CrFe6Ge6 (P6/mmm)

This crystal was built from MnFe6Ge6 (P6/mmm; itself a constructed crystal) by replacing Mn by Cr.

Method
VASP relaxed the cell in r2SCAN, with PBE PAW potentials (Cr, Fe, Ge_d), a 500 eV cutoff, Gaussian smearing of 0.1 eV. A copy was also relaxed with PBEsol (GPAW) and the machine-learned potential PET-OMat-S.

Computing times, on virtual CPUs of a shared AMD EPYC server
Method | k-points | One run
r2SCAN (VASP) | 7×7×4 | not given
r2SCAN (GPAW) | 7×7×4 | 5.8 min on 8 CPUs
PBEsol (GPAW) | 7×7×4 | 2.5 min on 8 CPUs
PET-OMat-S | n/a | under 1 s on 1 CPU
PBEsol+DMFT (w2dynamics) | 8×8×4 | not given
One run is the wall time to compute the 13-atom cell from scratch, at fixed geometry with those k-points, plus any analysis of its bands, orbitals and charges, which differs between methods. DMFT's k-points and times are for primitive cells, which can have fewer atoms, and one run covers its bands and all the iterations of its loop.

r2SCAN tends to overstate a metal's moments. The density of states is a broadened average over interpolated bands, and can be 20% or more from the value at the Fermi level itself. Bulk CrFe6Ge6 was computed with parallel spins. At its relaxed geometry under PBEsol, one antiparallel start ends about 30 meV per magnetic atom higher, and no other order was tried. That test may not hold for r2SCAN, which finds much larger moments.

Properties
Property | r2SCAN | PBEsol | PET-OMat-S
Formation energy (eV/atom) | −0.035 | n/a | −0.078
Spin moment per atom (μB) | 1.28 | 0.94 | n/a
Volume per atom (Å³) | 13.54 | 12.90 | 13.39
Bulk modulus (GPa) | n/a | n/a | 128
Density of states within 0.4 eV of E_F (states/eV per atom) | 0.42 | 0.90 | n/a

It has no band gap in r2SCAN, and the states at the Fermi level are mainly Fe d. Dynamical mean-field theory (PBEsol+DMFT in w2dynamics; U = 4.5 eV and J = 0.7 eV on Cr d; U = 6.6 eV and J = 0.82 eV on Fe d) describes the paramagnet at 600 K. Such results depend on U and J. The paramagnet is a metal whose carriers scatter off the localised d electrons of Cr, so no mass enhancement is given. It has unscreened d moments of up to 4.0 μB.

Stability
At 0 K, PET-OMat-S finds no imaginary vibration in a supercell of 52 atoms.

Structure
data_CrFe6Ge6
_symmetry_space_group_name_H-M 'P6/mmm'
_symmetry_Int_Tables_number 191
_cell_length_a 5.017
_cell_length_b 5.017
_cell_length_c 8.073
_cell_angle_alpha 90
_cell_angle_beta 90
_cell_angle_gamma 120
loop_
_atom_site_label
_atom_site_fract_x
_atom_site_fract_y
_atom_site_fract_z
Cr1 0 0 0
Fe1 0 0.5 0.2487
Ge1 0.3333 0.6667 0
Ge2 0.3333 0.6667 0.5
Ge3 0 0 0.3374